Relaxed structures: GaAs0.125Sb0.875/GaAs0.875Sb0.125 on GaAs0.5Sb0.5(001)

Each layer is strained to the substrate's lattice, and an alloy is one quasirandom cell.

Bulk GaAs0.125Sb0.875, strained in its (001) plane (GaAs0.125Sb0.875), relaxed in r2SCAN+rVV10:
{"group": "C2", "cell": {"a": 11.76, "b": 11.76, "c": 12.407, "beta": 90.0}, "sites": [["As", "4c", 0.1224, 0.1253, 0.1226], ["Ga", "2a", 0, 0.2399, 0], ["Ga", "2a", 0, 0.7499, 0], ["Ga", "2b", 0, 0.2499, 0.5], ["Ga", "2b", 0, 0.7518, 0.5], ["Ga", "4c", 0.0006, 0.4992, 0.2482], ["Ga", "4c", 0.0055, 0.0056, 0.2429], ["Ga", "4c", 0.2431, 0.2451, 0.2412], ["Ga", "4c", 0.2437, 0.0055, 0.007], ["Ga", "4c", 0.2493, 0.999, 0.502], ["Ga", "4c", 0.2499, 0.7501, 0.2504], ["Sb", "4c", 0.1229, 0.1246, 0.6271], ["Sb", "4c", 0.1247, 0.8773, 0.373], ["Sb", "4c", 0.125, 0.3728, 0.3727], ["Sb", "4c", 0.1253, 0.8768, 0.8772], ["Sb", "4c", 0.1254, 0.3732, 0.8768], ["Sb", "4c", 0.1272, 0.6252, 0.6271], ["Sb", "4c", 0.1273, 0.6246, 0.1229]]}

Bulk GaAs0.875Sb0.125, strained in its (001) plane (GaAs0.875Sb0.125), relaxed in r2SCAN+rVV10:
{"group": "C2", "cell": {"a": 11.76, "b": 11.76, "c": 11.106, "beta": 90.0}, "sites": [["As", "4c", 0.1233, 0.1248, 0.6224], ["As", "4c", 0.1233, 0.1254, 0.1274], ["As", "4c", 0.1246, 0.8767, 0.377], ["As", "4c", 0.1251, 0.3727, 0.8723], ["As", "4c", 0.1252, 0.3733, 0.3776], ["As", "4c", 0.1255, 0.8771, 0.8728], ["As", "4c", 0.1268, 0.6254, 0.6228], ["Ga", "2a", 0, 0.001, 0], ["Ga", "2a", 0, 0.488, 0], ["Ga", "2b", 0, 0.0017, 0.5], ["Ga", "2b", 0, 0.5003, 0.5], ["Ga", "4c", 0.0006, 0.2486, 0.7473], ["Ga", "4c", 0.0056, 0.7554, 0.7438], ["Ga", "4c", 0.244, 0.9958, 0.7411], ["Ga", "4c", 0.2445, 0.255, 0.0063], ["Ga", "4c", 0.2492, 0.2492, 0.5019], ["Ga", "4c", 0.2496, 0.0004, 0.2505], ["Sb", "4c", 0.1264, 0.6247, 0.1269]]}

A superlattice of the two layers (25 As, 48 Ga and 23 Sb atoms), relaxed in r2SCAN:
96
Lattice="8.3156 0 0 0 8.3156 0 0 0 35.2694" pbc="T T T"
Ga 0.006 4.144 0.741
Ga 4.152 4.16 0.68
Ga 4.045 0.003 0.808
Ga 0.115 0.015 0.864
As 2.105 0.025 2.333
Sb 6.214 0.017 2.296
Sb 2.104 4.15 2.288
Sb 6.211 4.138 2.283
Ga 2.09 6.33 3.748
Ga 2.164 2.007 3.833
Ga 6.232 6.235 3.82
Ga 6.133 2.076 3.904
Sb 0.006 2.068 5.356
As 4.135 2.065 5.355
Sb 4.143 6.247 5.359
Sb 0.019 6.251 5.35
Ga 4.157 0.094 6.848
Ga 4.144 4.06 6.833
Ga 8.313 0.002 6.935
Ga 0.011 4.158 6.914
Sb 2.097 0.015 8.466
Sb 6.216 0.019 8.465
Sb 2.096 4.142 8.464
Sb 6.218 4.144 8.465
Ga 2.079 2.08 10.048
Ga 2.093 6.235 10.028
Ga 6.222 6.251 10.043
Ga 6.239 2.069 10.067
Sb 0.014 2.064 11.628
Sb 4.147 2.065 11.626
Sb 0.011 6.254 11.629
Sb 4.146 6.254 11.626
Ga 4.079 0.002 13.232
Ga 0.001 4.144 13.186
Ga 4.159 4.159 13.163
Ga 0.088 0.018 13.257
As 2.101 0.026 14.696
Sb 2.096 4.143 14.742
Sb 6.224 0.018 14.752
Sb 6.221 4.133 14.755
Ga 2.086 6.362 16.149
Ga 2.169 1.963 16.245
Ga 6.237 6.235 16.284
Ga 6.13 2.071 16.377
Sb 0.035 2.038 17.788
As 4.107 2.027 17.794
Sb 0.048 6.278 17.786
Sb 4.115 6.264 17.777
Ga 4.033 4.061 19.207
Ga 4.149 0.07 19.33
Ga 0.133 4.155 19.295
Ga 0.005 0.004 19.42
As 6.212 0.02 20.748
As 2.108 4.139 20.748
Sb 6.218 4.146 20.675
As 2.101 0.016 20.756
Ga 2.09 2.073 22.141
Ga 2.104 6.242 22.119
Ga 6.228 2.009 22.187
Ga 6.212 6.315 22.162
As 0.009 2.067 23.495
As 4.151 2.068 23.546
As 4.151 6.25 23.542
As 0.007 6.25 23.493
Ga 0.011 0.015 24.871
Ga 4.147 0 24.919
Ga 0 4.144 24.851
Ga 4.16 4.159 24.903
As 2.057 0.013 26.252
As 6.259 0.011 26.256
As 2.057 4.146 26.25
As 6.261 4.145 26.252
Ga 2.07 2.067 27.647
Ga 1.992 6.249 27.58
Ga 6.332 6.234 27.598
Ga 6.246 2.08 27.662
As 0.012 2.071 29.038
As 4.144 2.064 29.039
As 0.016 6.246 29.039
Sb 4.15 6.241 29.047
Ga 0.005 0.008 30.446
Ga 0.074 4.153 30.394
Ga 4.155 0.087 30.528
Ga 4.068 4.057 30.477
As 2.058 0.016 31.86
As 6.258 0.02 31.872
As 2.05 4.139 31.873
Sb 6.252 4.145 31.922
Ga 2.068 6.246 33.234
Ga 2.051 2.067 33.256
Ga 6.244 6.358 33.346
Ga 6.263 1.964 33.37
As 4.12 2.04 34.646
As 4.119 6.28 34.647
As 0.038 2.037 34.703
As 0.036 6.278 34.697
